Relaxed structures: PdTa on amorphous Al2O3

The learned potential PET-MAD made the oxide and the electrode by melting and quenching. DFT then relaxed the atoms toward forces of 0.1 eV/Å.

A periodic stack of oxide and electrode (Al58O87Pd37Ta37), relaxed in r2SCAN:
219
Lattice="10.5 0 0 0 10.5 0 0 0 27.0799" pbc="T T T"
Al 10.146 3.401 0.33
O 2.179 6.032 0.48
O 7.195 5.731 0.574
Al 0.529 6.429 0.606
O 1.439 3.282 0.984
O 4.547 1.742 1.105
O 4.372 4.66 1.137
O 9.351 1.969 1.158
O 10.113 5.015 1.246
O 6.793 3.251 1.29
O 2.719 9.655 1.296
O 6.96 0.272 1.354
Al 5.178 10.451 1.369
Al 10.217 0.424 1.504
Al 7.682 1.81 1.732
Al 7.551 9.068 1.658
O 0.534 7.776 1.825
O 5.768 8.686 1.842
Al 5.123 3.215 1.904
Al 3.084 5.628 1.89
O 1.121 1.102 2.255
Al 7.245 5.941 2.331
O 9.222 9.674 2.312
Al 2.079 8.425 2.374
O 8.053 7.514 2.546
O 3.359 7.265 2.623
Al 1.609 2.944 2.717
Al 2.704 0.437 2.785
Al 9.844 4.787 2.991
O 4.473 0.067 3.066
Al 5.018 7.717 3.114
Al 9.685 7.971 3.081
O 8.123 4.644 3.161
O 5.742 6.11 3.238
O 2.37 4.736 3.254
O 7.705 1.876 3.458
O 2.904 2.074 3.55
O 0.122 3.351 3.632
O 5.567 3.455 3.593
O 10.151 6.287 3.721
O 1.874 9.576 3.753
Al 7.368 3.483 4.295
Al 5.107 4.826 4.657
O 5.159 8.587 4.671
Al 5.149 10.382 4.695
O 10.13 8.423 4.792
O 9.95 0.674 4.875
Al 8.193 1.063 4.974
Al 0.611 9.837 5.036
Al 2.569 5.238 5.063
Al 10.375 2.432 5.185
O 4.061 6.241 5.164
O 6.688 0.319 5.349
Al 3.048 2.275 5.317
Al 10.279 6.716 5.441
O 8.648 2.78 5.492
O 3.693 3.889 5.47
O 6.649 4.649 5.497
O 3.847 0.673 5.707
O 1.423 2.355 5.892
O 1.299 6.032 5.877
Al 4.818 7.538 6.062
O 8.893 6.26 6.317
O 1.424 9.827 6.605
Al 7.383 5.616 6.808
O 6.139 6.936 7.029
O 3.821 8.566 7.06
Al 3.164 10.273 7.103
Pd 6.588 1.287 7.598
Pd 8.854 10.33 8.114
Pd 6.389 3.957 8.339
Pd 1.135 6.776 8.415
Pd 8.836 7.248 8.503
Ta 0.733 9.603 8.499
Ta 3.401 7.907 8.935
Pd 3.482 5.228 9.005
Pd 8.577 2.626 9.144
Ta 6.069 6.777 9.123
Pd 4.226 2.455 9.237
Pd 0.742 1.598 9.274
Pd 0.391 4.321 9.436
Pd 3.033 0.038 9.476
Ta 6.234 1.154 10.041
Ta 8.391 5.179 9.969
Pd 7.687 8.975 10.164
Pd 10.45 8.162 10.499
Ta 9.143 0.524 10.611
Pd 5.154 9.046 10.583
Ta 5.622 4.371 10.71
Ta 1.575 6.039 10.931
Pd 2.827 3.614 11.301
Pd 4.213 6.506 11.295
Pd 2.543 8.592 11.469
Ta 1.182 0.34 11.63
Pd 0.183 2.828 11.77
Ta 7.952 2.833 11.92
Pd 6.832 7.078 11.864
Pd 3.844 0.484 12.021
Pd 9.386 5.683 12.278
Ta 6.839 0.098 12.496
Ta 8.994 8.728 12.624
Ta 5.188 2.625 12.671
Pd 0.831 7.59 13.144
Pd 1.323 4.928 13.324
Ta 4.74 8.171 13.4
Ta 6.677 4.855 13.466
Ta 3.851 5.128 13.506
Ta 9.556 0.757 13.56
Ta 2.251 2.284 13.774
Ta 9.726 3.573 14.242
Ta 2.191 9.796 14.236
Pd 7.927 7.066 14.369
Ta 4.803 0.692 14.481
Ta 7.314 2.122 14.751
Ta 7.175 9.569 15.009
Ta 2.43 7.085 15.316
Pd 10.282 5.957 15.381
Ta 10.23 8.79 15.442
Ta 4.814 3.442 15.497
Pd 0.467 0.986 15.733
Ta 5.418 6.48 15.721
Ta 1.7 3.986 15.924
Ta 7.734 4.776 15.989
Ta 4.368 9.104 16.086
Ta 2.942 1.354 16.473
Pd 8.602 0.257 16.966
Ta 9.615 2.795 16.955
Ta 8.447 7.375 17.015
Ta 5.839 0.917 17.06
Ta 1.822 9.289 17.198
Pd 3.594 5.178 17.289
Ta 0.966 6.715 17.668
Pd 7.125 2.998 17.771
Pd 6.462 8.855 17.78
Pd 9.376 5.118 18.128
Pd 6.41 5.697 18.082
Pd 3.894 7.621 18.106
Pd 4.217 2.72 18.266
Pd 0.707 0.89 18.425
Pd 1.201 3.654 18.365
Ta 9.896 8.88 18.558
Pd 3.91 10.409 18.584
O 3.008 3.597 20.058
Al 8.535 4.403 20.339
O 3.777 8.55 20.257
O 6.904 4.993 20.443
Al 1.962 2.291 20.608
O 9.502 8.251 20.565
O 6.931 10.176 20.583
Al 2.546 5.144 20.716
O 8.462 2.621 20.77
O 1.605 6.755 20.793
Al 5.28 9.31 20.776
O 0.53 3.341 20.916
O 6.308 7.76 20.992
Al 7.838 8.696 21.035
O 0.808 0.88 21.087
Al 5.831 6.053 21.216
Al 7.349 1.293 21.292
O 4.084 5.847 21.266
O 9.624 5.428 21.531
Al 10.459 7.014 21.486
Al 9.94 1.944 21.594
Al 2.92 7.825 21.597
O 2.938 1.69 22.077
O 5.991 1.919 22.078
O 8.807 0.6 22.196
O 1.879 9.083 22.343
O 4.736 9.902 22.31
Al 1.847 0.33 22.403
Al 0.286 4.342 22.509
O 2.004 4.787 22.464
Al 4.478 2.135 22.84
O 7.951 8.578 22.814
O 6.299 5.932 22.997
O 10.263 2.763 23.142
Al 3.482 5.357 23.233
O 3.428 7.198 23.188
O 4.614 3.884 23.283
O 0.171 7.352 23.295
Al 6.828 7.493 23.649
Al 8.616 10.094 23.636
Al 6.24 4.355 23.871
Al 5.349 10.107 23.891
O 1.069 0.192 24
O 7.64 3.266 23.975
Al 1.107 8.823 23.971
O 7.017 0.088 24.249
O 10.072 4.949 24.19
O 4.569 1.163 24.402
O 5.484 8.38 24.409
Al 9.458 3.307 24.644
Al 9.666 6.575 24.613
O 9.733 9.166 24.69
Al 7.402 1.698 24.816
Al 3.919 7.439 24.946
O 9.122 1.292 24.953
O 3.404 5.664 24.994
O 7.867 6.866 24.969
O 2.512 8.663 25.339
Al 0.325 0.873 25.492
O 5.976 4.688 25.61
O 0.48 2.747 25.835
O 3.698 3.199 26.114
Al 4.751 1.673 26.216
O 6.452 2.19 26.156
O 2.075 0.912 26.306
O 8.785 3.794 26.309
O 10.249 7.154 26.261
Al 4.325 5.034 26.354
O 4.988 6.92 26.423
Al 9.451 8.783 26.379
Al 6.788 7.029 26.507
Al 2.131 2.651 26.581
Al 2.908 9.896 26.611
O 4.627 10.336 26.667
Al 7.112 4.002 26.797
O 10.339 10.223 26.94
O 7.84 8.476 27.048

A periodic stack of oxide and electrode (Al58O87Pd37Ta37), relaxed in r2SCAN:
219
Lattice="10.5 0 0 0 10.5 0 0 0 27.7379" pbc="T T T"
O 5.977 4.034 0.209
O 8.763 4.996 0.278
Al 2.634 6.327 0.259
Al 0.038 0.951 0.438
Al 5.546 2.319 0.418
O 6.214 6.53 0.397
O 2.53 4.629 0.534
O 3.766 1.879 0.574
Al 3.29 0.131 0.776
O 1.459 10.317 0.843
Al 2.429 3.016 0.903
O 0.762 6.612 1.079
Al 0.891 8.422 1.143
Al 7.198 5.27 1.217
Al 5.427 8.046 1.158
O 9.499 8.732 1.293
Al 9.884 5.692 1.493
O 3.841 7.124 1.509
O 4.674 9.85 1.589
O 9.884 1.64 1.917
O 6.01 1.808 2.048
O 8.426 6.488 2.243
Al 6.039 0.055 2.627
O 2.069 2.8 2.632
O 6.387 8.126 2.633
O 7.827 10.256 2.633
O 10.474 4.56 2.686
Al 8.247 8.453 2.7
O 6.936 4.581 2.832
O 1.683 8.376 2.802
Al 0.298 2.845 2.889
Al 3.038 7.151 3.115
Al 6.261 3.017 3.372
Al 8.976 0.939 3.452
O 2.461 5.549 3.55
Al 7.778 5.926 3.935
Al 2.859 3.849 3.963
O 7.632 2.146 4.102
O 4.586 3.228 4.074
O 10.013 9.973 4.178
O 5.607 10.096 4.234
O 10.24 2.008 4.289
Al 0.566 5.427 4.307
Al 0.826 8.787 4.307
O 8.194 7.8 4.359
O 4.055 7.861 4.409
Al 5.892 8.121 4.432
O 9.249 5.334 4.75
O 6.261 6.323 4.9
O 1.325 3.931 5.025
O 0.783 7.113 4.972
O 1.894 9.489 5.533
Al 0.428 2.576 5.818
O 2.968 1.955 5.915
Al 4.503 2.765 5.939
Al 3.35 8.537 5.893
Al 7.723 2.327 5.958
Al 5.761 10.429 5.976
Al 9.867 10.369 6.015
O 8.289 0.597 6.121
O 7.209 4.112 6.125
O 6.496 8.765 6.094
O 5.92 1.702 6.206
Al 8.1 7.995 6.161
Al 8.888 4.872 6.447
Al 5.914 5.33 6.436
O 9.406 3.146 6.52
O 4.451 4.404 6.451
O 9.764 8.644 6.477
O 0.637 0.974 6.588
O 4.116 9.973 6.563
Al 2.457 0.464 6.691
Al 0.696 7.333 6.87
O 2.69 7.281 6.943
O 7.984 6.461 7.077
O 10.322 5.791 7.197
Pd 8.085 9.98 8.292
Ta 3.408 6.9 8.766
Pd 6.045 6.186 8.948
Ta 9.098 6.478 8.891
Pd 10.213 1.681 9.094
Pd 1.199 5.236 9.164
Pd 2.093 0.376 9.293
Pd 8.589 3.775 9.253
Pd 0.986 7.95 9.337
Pd 3.892 4.441 9.411
Pd 4.986 9.096 9.439
Ta 9.983 9.796 10.052
Ta 7.149 0.841 10.265
Ta 4.458 1.339 10.305
Ta 7.371 8.319 10.315
Ta 1.742 2.975 10.503
Ta 6.256 3.628 10.517
Ta 2.889 9.035 10.951
Pd 7.734 5.645 11.051
Ta 9.219 2.305 11.424
Pd 10.343 4.686 11.44
Pd 9.828 7.354 11.395
Ta 2.14 6.347 11.499
Ta 5.021 6.727 11.476
Ta 3.876 3.674 11.932
Pd 0.786 0.741 12.018
Ta 5.729 9.44 12.329
Pd 8.595 9.973 12.341
Pd 3.43 0.949 12.611
Ta 6.484 1.754 12.715
Ta 0.633 8.836 12.97
Ta 7.754 7.283 13.096
Ta 6.027 4.704 13.322
Ta 1.303 3.166 13.406
Pd 8.567 4.202 13.38
Ta 3.208 8.486 13.537
Pd 3.401 5.689 13.831
Ta 0.404 6.029 13.877
Pd 9.353 1.551 14.064
Ta 5.431 7.416 14.489
Pd 3.84 2.98 14.556
Pd 1.675 0.169 14.653
Ta 4.81 0.495 14.814
Ta 7.361 9.866 14.794
Pd 9.558 8.341 14.907
Ta 7.024 2.527 15.261
Ta 9.792 3.919 15.712
Ta 7.753 6.031 15.696
Pd 2.298 7.583 15.808
Pd 5.365 4.924 15.879
Ta 2.112 4.799 15.986
Pd 1.641 2.222 16.411
Ta 9.334 1.067 16.662
Ta 10.435 6.565 16.733
Pd 5.201 8.67 16.677
Pd 0.459 9.321 16.869
Ta 3.046 10.249 16.949
Ta 4.619 2.61 17.13
Ta 6.368 0.494 17.204
Pd 7.99 8.368 17.163
Ta 7.758 3.264 17.682
Pd 3.931 6.512 17.718
Ta 0.272 3.416 18.443
Pd 2.903 4.138 18.379
Pd 8.605 5.687 18.405
Pd 0.447 0.716 18.646
Pd 5.859 4.747 18.6
Ta 6.254 7.242 18.644
Pd 2.347 8.509 18.616
Pd 3.023 1.509 18.906
Pd 0.99 5.981 18.937
Pd 8.239 1.071 19.127
Pd 4.789 9.992 19.09
Ta 5.68 2.028 19.579
O 0.285 2.971 20.406
O 6.283 7.67 20.607
O 3.282 8.737 20.689
Al 10.044 1.385 20.997
Al 5.811 5.003 21.014
O 1.625 5.279 21.227
O 5.446 3.213 21.257
Al 0.328 6.565 21.331
O 0.401 10.25 21.251
O 9.349 7.669 21.415
Al 4.622 7.853 21.372
Al 1.884 9.357 21.518
O 8.602 0.483 21.623
O 4.375 6.023 21.59
Al 7.63 7.316 21.79
Al 0.464 3.816 21.964
Al 9.349 9.414 22.073
Al 3.042 4.932 22.274
O 1.378 7.787 22.252
O 6.968 5.745 22.412
O 6.38 0.997 22.536
O 9.757 2.439 22.566
O 5.016 9.033 22.644
O 2.029 3.383 22.67
O 10.183 5.313 22.693
Al 5.436 2.457 22.938
O 7.721 8.74 22.85
Al 8.087 1.702 22.995
O 2.318 10.259 23.031
O 4.3 3.904 23.441
Al 6.578 9.952 23.419
O 7.036 3.173 23.555
O 10.114 9.675 23.687
O 4.138 1.368 23.764
O 2.799 5.87 23.841
Al 2.003 7.397 23.841
Al 3.991 9.976 23.756
Al 2.907 2.605 23.965
Al 7.023 4.87 24.003
Al 0.984 0.222 24.117
Al 10.14 5.613 24.395
O 7.93 0.639 24.503
O 1.357 1.812 24.725
O 0.447 7.16 24.717
O 3.094 8.523 24.677
O 5.518 9.859 24.877
Al 3.883 4.998 24.96
O 8.461 5.354 24.967
O 5.733 5.16 25.245
Al 10.125 8.691 25.161
O 2.914 3.574 25.525
O 0.199 4.483 25.703
O 0.982 9.795 25.7
Al 1.272 3.096 25.967
Al 7.973 1.267 26.135
O 8.906 8.266 26.237
Al 2.493 9.058 26.222
O 8.623 2.786 26.33
Al 9.019 4.388 26.386
O 3.81 6.019 26.559
Al 5.557 10.125 26.572
O 6.278 1.23 26.925
O 3.784 10.061 26.889
Al 5.425 5.467 26.976
O 9.073 0.322 27.278
O 2.054 7.992 27.479
O 1.067 2.343 27.58
Al 8.435 9.158 27.601
O 6.576 9.107 27.673

A periodic stack of oxide and electrode (Al58O87Pd37Ta37), relaxed in r2SCAN:
219
Lattice="10.5 0 0 0 10.5 0 0 0 27.5976" pbc="T T T"
O 5.034 1.749 0.04
O 4.382 4.674 0.045
O 7.215 3.435 0.183
O 0.153 6.697 0.226
O 6.33 9.65 0.258
Al 6.232 7.94 0.434
Al 5.539 3.416 0.504
O 0.806 0.983 0.628
Al 1.04 2.764 0.781
O 7.928 7.416 0.869
Al 2.862 4.661 0.996
Al 6.111 0.626 1.053
O 4.786 7.615 1.337
O 0.93 8.891 1.301
Al 8.337 2.917 1.38
O 2.651 2.978 1.598
O 10.079 3.28 1.626
O 7.774 1.189 1.707
O 2.116 5.891 2.012
Al 0.758 7.15 1.992
Al 1.167 10.458 2.074
O 5.245 3.443 2.3
O 5.123 0.796 2.535
O 9.698 6.267 2.647
Al 3.801 2.181 2.71
Al 8.089 7.115 2.7
O 2.687 0.429 2.769
O 8.054 3.932 2.785
O 6.498 6.2 2.792
Al 8.479 0.126 2.938
Al 4.914 7.067 2.956
O 10.248 0.162 3.094
O 7.933 8.938 3.088
Al 6.428 4.457 3.179
Al 9.817 4.507 3.219
Al 4.141 10.173 3.478
O 4.045 5.784 3.826
O 1.038 4.276 3.872
Al 2.18 5.72 3.894
O 1.314 7.362 3.853
O 4.699 8.559 3.963
O 3.334 2.85 4.316
O 8.32 0.533 4.695
O 7.973 7.044 4.71
Al 10.294 0.222 4.908
O 6.501 4.486 4.941
Al 7.993 8.786 4.909
O 4.101 0.439 5.039
O 9.192 4.521 4.982
O 0.173 1.943 5.161
Al 1.664 3.086 5.215
Al 0.683 8.146 5.356
O 9.651 9.058 5.361
O 1.37 9.871 5.389
Al 7.858 5.542 5.519
Al 4.373 5.41 5.643
O 2.566 5.329 5.709
Al 4.236 2.194 5.762
Al 5.059 8.543 5.801
O 6.649 9.447 5.871
Al 9.656 3.152 6.021
O 5.219 6.843 6.145
Al 2.792 0.013 6.163
Al 7.343 0.758 6.229
O 5.912 1.788 6.178
O 2.624 1.83 6.519
Al 6.544 3.455 6.516
O 4.731 3.88 6.545
O 8.164 2.455 6.631
O 0.662 3.852 6.646
O 0.521 6.97 6.585
O 3.673 9.098 6.756
Al 1.286 5.489 6.994
O 7.557 4.969 7.206
Pd 8.231 9.411 8.197
Pd 4.424 8.022 8.623
Pd 2.515 2.786 8.701
Pd 3.154 0.089 8.873
Pd 2.716 5.879 8.959
Ta 8.075 5.385 9.083
Pd 5.291 5.201 9.216
Pd 0.222 10.388 9.333
Pd 9.705 7.379 9.425
Pd 6 10.411 9.397
Pd 8.392 1.306 9.629
Pd 0.404 4.729 9.599
Pd 1.957 8.331 9.702
Ta 6.579 7.583 9.883
Ta 0.734 2.209 10.485
Pd 6.169 2.94 10.572
Ta 3.978 1.594 10.787
Pd 8.851 3.628 10.813
Ta 8.559 9.51 10.765
Ta 3.039 4.077 10.915
Ta 4.231 9.289 10.996
Ta 1.379 6.404 11.308
Pd 4.122 6.688 11.313
Pd 1.929 0.067 11.524
Ta 6.447 5.322 11.6
Ta 8.814 6.642 11.873
Pd 0.271 8.62 11.922
Ta 6.649 0.616 11.982
Pd 9.508 1.11 12.289
Ta 6.421 8.314 12.6
Ta 0.239 4.194 12.656
Ta 2.269 2.346 13.168
Ta 7.816 3.429 13.204
Ta 5.141 2.557 13.264
Ta 2.845 5.139 13.455
Ta 4.17 0.001 13.563
Ta 2.956 8.05 13.567
Ta 8.827 9.125 13.765
Ta 0.97 10.249 13.943
Pd 5.441 5.138 13.979
Ta 0.44 6.696 14.212
Ta 7.639 6.528 14.482
Ta 7.547 1.121 14.687
Pd 10.229 1.97 14.749
Pd 5.167 7.501 14.887
Pd 9.23 4.613 15.079
Ta 1.226 3.956 15.555
Ta 3.775 3.456 15.663
Pd 5.104 1.079 15.84
Ta 6.538 3.572 15.911
Ta 2.454 0.893 15.96
Ta 2.871 6.314 15.973
Ta 6.745 9.297 15.978
Pd 9.115 7.772 16.236
Ta 1.325 8.635 16.189
Pd 3.903 9.155 16.391
Ta 9.594 10.375 16.436
Ta 9.023 3.055 17.12
Pd 7.928 5.598 17.315
Ta 0.3 6.034 17.367
Pd 4.802 5.177 17.508
Ta 7.083 1.215 17.704
Pd 1.157 2.274 17.721
Pd 5.861 7.588 17.694
Pd 4.247 2.278 18.104
Ta 2.393 4.396 18.331
Pd 2.245 10.27 18.311
Pd 2.708 7.295 18.367
Pd 7.909 9.268 18.367
Pd 0.052 8.61 18.479
Ta 5.096 10.155 18.483
Pd 6.63 3.636 18.629
Pd 9.558 0.981 18.767
Pd 10.168 4.334 19.169
O 3.948 7.069 20.417
O 2.449 4.318 20.493
O 5.494 9.733 20.505
Al 7.86 3.1 20.603
O 9.289 2.19 20.753
Al 2.689 6.016 20.962
O 1.142 6.84 21.183
O 1.229 1.537 21.34
O 6.456 2.063 21.35
Al 4.461 8.467 21.307
Al 9.317 5.833 21.438
O 2.907 9.418 21.367
Al 6.603 0.26 21.532
O 3.617 1.941 21.568
Al 2.13 3.01 21.645
O 8.726 7.445 21.641
Al 1.367 8.522 21.606
O 0.102 9.715 21.555
O 8.002 4.563 21.704
Al 10.021 1.008 21.781
O 8.283 10.448 21.816
Al 2.564 0.534 21.96
Al 5.033 2.743 22.159
O 5.253 4.501 22.335
Al 9.109 8.971 22.285
O 2.925 5.875 22.754
O 4.96 7.862 22.911
O 10.17 5.57 23.039
Al 6.907 4.451 23.073
O 5.885 10.493 23.118
O 1.356 8.13 23.346
Al 4.651 6.017 23.357
Al 1.294 6.373 23.353
O 10.133 1.689 23.466
O 2.079 3.155 23.465
O 2.019 0.228 23.609
O 7.267 2.886 23.835
O 4.819 2.456 23.917
O 6.524 5.89 23.993
O 9.556 9.252 24.007
Al 6.169 1.303 24.396
Al 5.34 9.133 24.372
Al 0.842 9.479 24.427
Al 1.293 1.664 24.458
Al 8.817 2.286 24.502
Al 3.477 3.386 24.61
Al 9.819 5.265 24.792
O 4.121 5.062 24.93
O 7.043 8.631 24.941
O 7.849 0.877 25.132
O 0.983 5.827 25.081
O 9.533 3.656 25.273
Al 7.128 6.893 25.275
Al 8.455 9.721 25.332
O 5.065 0.213 25.363
O 4.273 8.044 25.382
O 0.497 0.491 25.577
O 2.796 2.139 25.7
O 8.804 6.514 25.714
O 1.3 8.63 25.943
Al 4.429 6.057 26.42
Al 3.889 0.892 26.487
Al 2.972 8.452 26.475
O 6.077 6.693 26.675
Al 1.309 5.922 26.781
O 9.371 9.214 26.792
O 2.87 6.707 27.019
Al 0.718 9.99 27.077
O 2.939 10.082 27.146
Al 9.217 7.495 27.258
O 1.529 4.275 27.424

A periodic stack of oxide and electrode (Al58O87Pd37Ta37), relaxed in r2SCAN:
219
Lattice="10.5 0 0 0 10.5 0 0 0 28.2204" pbc="T T T"
O 7.912 9.939 0.034
Al 3.677 1.582 0.248
O 4.601 3.111 0.234
O 5 0.26 0.51
Al 9.263 5.64 0.498
Al 2.05 5.783 0.502
O 5.645 7.836 0.475
Al 4.379 9.117 0.669
Al 6.229 3.544 0.82
O 8.651 3.947 0.77
Al 9.708 9.929 0.803
O 7.127 2.025 0.917
Al 6.705 0.335 0.95
O 9.826 1.167 0.991
O 0.401 5.341 0.993
O 8.164 6.779 1.032
O 1.085 9.815 1.086
O 2.214 7.403 1.201
Al 1.183 1.126 1.546
O 5.798 5.117 1.721
Al 6.616 6.821 1.705
Al 8.875 2.437 1.78
O 3.001 1.627 2.053
O 2.575 4.842 2.067
O 9.268 9.261 2.349
O 3.868 9.219 2.355
O 0.327 2.795 2.5
Al 0.86 4.501 2.552
O 6.612 10.079 2.575
Al 4.228 5.044 2.682
Al 2.853 7.83 2.79
O 4.197 6.715 3.24
O 8.013 2.388 3.271
O 6.866 7.575 3.323
O 0.84 0.404 3.359
Al 0.168 9.265 3.481
Al 5.033 9.965 3.506
Al 3.642 2.283 3.576
Al 7.907 9.18 3.551
O 5.029 1.192 3.9
O 4.529 3.822 3.888
O 0.048 5.067 3.92
O 1.507 8.115 3.881
Al 0.662 1.971 4.099
Al 6.799 1.667 4.255
Al 5.469 7.269 4.432
O 2.196 2.769 4.533
O 9.338 8.764 4.629
O 5.001 8.862 4.813
O 7.628 0.185 4.894
O 10.131 1.716 5.432
O 5.828 5.848 5.415
O 2.429 5.863 5.432
O 6.475 2.827 5.553
Al 10.167 5.181 5.586
Al 1.609 7.371 5.602
Al 5.222 4.124 5.762
Al 2.354 4.161 5.84
Al 8.886 0.617 6.065
O 8.531 4.771 6.111
O 10.463 6.851 6.117
Al 9.28 8.16 6.291
O 0.679 3.986 6.482
O 3.804 3.715 6.643
Al 7.184 5.899 6.621
O 1.816 8.816 6.55
Al 7.633 3.347 6.785
O 7.767 7.492 6.774
O 9.683 9.786 6.958
O 8.609 1.984 7.24
Al 0.005 2.464 7.161
O 1.155 1.217 7.528
O 6.451 4.495 7.455
Al 0.935 10.019 7.482
Pd 2.252 8.528 8.822
Pd 9.145 7.17 9.148
Pd 3.717 3.207 9.326
Pd 9.99 4.439 9.409
Pd 0.052 1.752 9.712
Pd 5.216 7.006 9.749
Pd 6.345 3.968 9.769
Pd 2.454 5.745 9.777
Pd 6.821 1.206 10.005
Ta 7.419 8.858 10.224
Pd 4.806 9.696 10.196
Pd 2.523 0.792 10.422
Ta 0.167 9.031 10.411
Ta 1.623 3.421 10.841
Ta 8.647 2.983 10.999
Ta 7.646 5.915 11.06
Ta 0.236 6.422 11.168
Ta 4.469 5.083 11.295
Pd 2.471 8.228 11.304
Pd 8.96 0.28 11.414
Ta 4.73 1.998 11.5
Ta 5.613 7.956 12.171
Pd 6.404 10.456 12.351
Pd 6.65 3.544 12.493
Ta 8.692 8.037 12.574
Pd 0.885 10.152 12.639
Pd 3.722 10.12 12.738
Pd 10.383 2.309 12.82
Pd 2.595 2.079 12.947
Ta 9.324 4.87 13.128
Pd 3.468 6.651 13.07
Pd 1.498 4.615 13.165
Pd 0.619 7.215 13.589
Pd 4.263 4.12 13.65
Ta 8.012 1.325 13.796
Ta 6.674 5.977 13.9
Pd 2.291 8.864 14.741
Ta 7.176 8.958 14.768
Ta 9.873 9.746 14.796
Ta 4.963 0.209 14.911
Pd 5.989 2.743 15.034
Ta 9.085 6.857 15.232
Ta 4.653 7.798 15.162
Pd 1.861 0.884 15.281
Pd 2.478 6.124 15.449
Pd 9.949 2.132 15.499
Ta 2.543 3.383 15.497
Ta 8.032 4.111 15.87
Pd 0.148 4.709 15.865
Ta 4.758 4.86 16.349
Ta 7.688 0.959 16.564
Ta 6.716 6.665 16.727
Ta 0.815 7.762 16.82
Ta 4.526 1.891 17.133
Ta 3.081 9.958 17.077
Ta 8.681 8.8 17.326
Ta 5.839 9.389 17.344
Ta 0.087 0.218 17.355
Ta 3.676 7.16 17.727
Ta 1.734 2.366 17.881
Ta 1.458 5.224 18.034
Ta 6.557 3.596 18.134
Ta 9.067 5.871 18.072
Pd 9.498 2.986 18.166
Ta 3.737 3.981 19.026
Pd 5.892 0.903 19.142
Pd 5.645 6.056 19.17
Ta 1.547 8.827 19.151
Ta 8.374 0.622 19.284
Pd 3.207 0.857 19.434
Pd 7.197 8.583 19.5
Pd 4.389 8.917 19.595
Pd 0.522 0.83 19.781
O 8.848 5.805 20.043
Pd 3.018 6.523 20.094
Al 9.854 4.297 20.523
Al 9.791 7.018 20.898
O 0.527 8.307 20.924
O 3.6 3.751 21.069
O 0.314 2.875 21.297
O 8.724 0.67 21.548
O 0.259 5.616 21.541
Al 2.114 2.831 21.69
Al 4.787 5.013 21.794
O 6.378 5.975 21.809
O 8.534 7.886 21.845
O 2.258 1.115 21.889
O 8.511 3.761 21.879
Al 9.389 2.22 22.139
Al 8.732 9.598 22.393
Al 1.735 5.646 22.529
O 3.532 6.124 22.542
Al 1.169 8.703 22.498
Al 7.312 4.747 22.711
O 2.83 9.19 22.716
Al 7.011 7.383 22.799
O 5.763 3.902 23.022
Al 3.309 0.481 23.098
O 1.887 3.969 23.086
O 10.346 9.61 23.255
O 1.38 7.164 23.435
Al 3.635 7.716 23.466
O 5.414 7.894 23.47
O 7.424 9.296 23.537
O 3.695 2.167 23.731
O 9.579 2.15 23.898
O 7.789 6.058 23.923
Al 5.309 2.689 24.294
O 4.431 10.309 24.288
Al 5.896 9.367 24.379
Al 2.8 3.667 24.639
O 6.731 1.761 24.717
O 10.25 5.162 24.84
Al 10.349 3.399 25.005
Al 10.435 9.512 25.037
Al 8.376 1.483 25.113
O 2.45 5.441 25.099
Al 0.957 6.504 25.178
O 10.076 7.734 25.232
O 3.299 8.004 25.207
Al 8.807 6.405 25.399
O 1.442 2.776 25.5
O 4.411 3.668 25.512
O 1.371 10.316 25.626
O 8.944 10.346 25.634
Al 3.774 9.701 25.988
O 5.574 9.13 26.14
O 9.05 2.782 26.177
Al 3.28 6.524 26.29
O 7.693 7.639 26.302
Al 1.887 1.308 26.442
O 5.08 6.239 26.403
O 3.6 0.923 26.617
Al 6.033 7.59 26.911
Al 8.545 9.067 26.881
O 8.968 5.455 26.954
O 1.539 6.953 26.977
Al 4.779 4.439 27.054
Al 8.243 3.881 27.24
O 6.546 4.144 27.363
O 10.138 8.835 27.631
O 3.192 8.981 27.601
O 3.293 5.258 27.651
O 1.824 1.71 28.147
Al 1.47 8.512 28.097
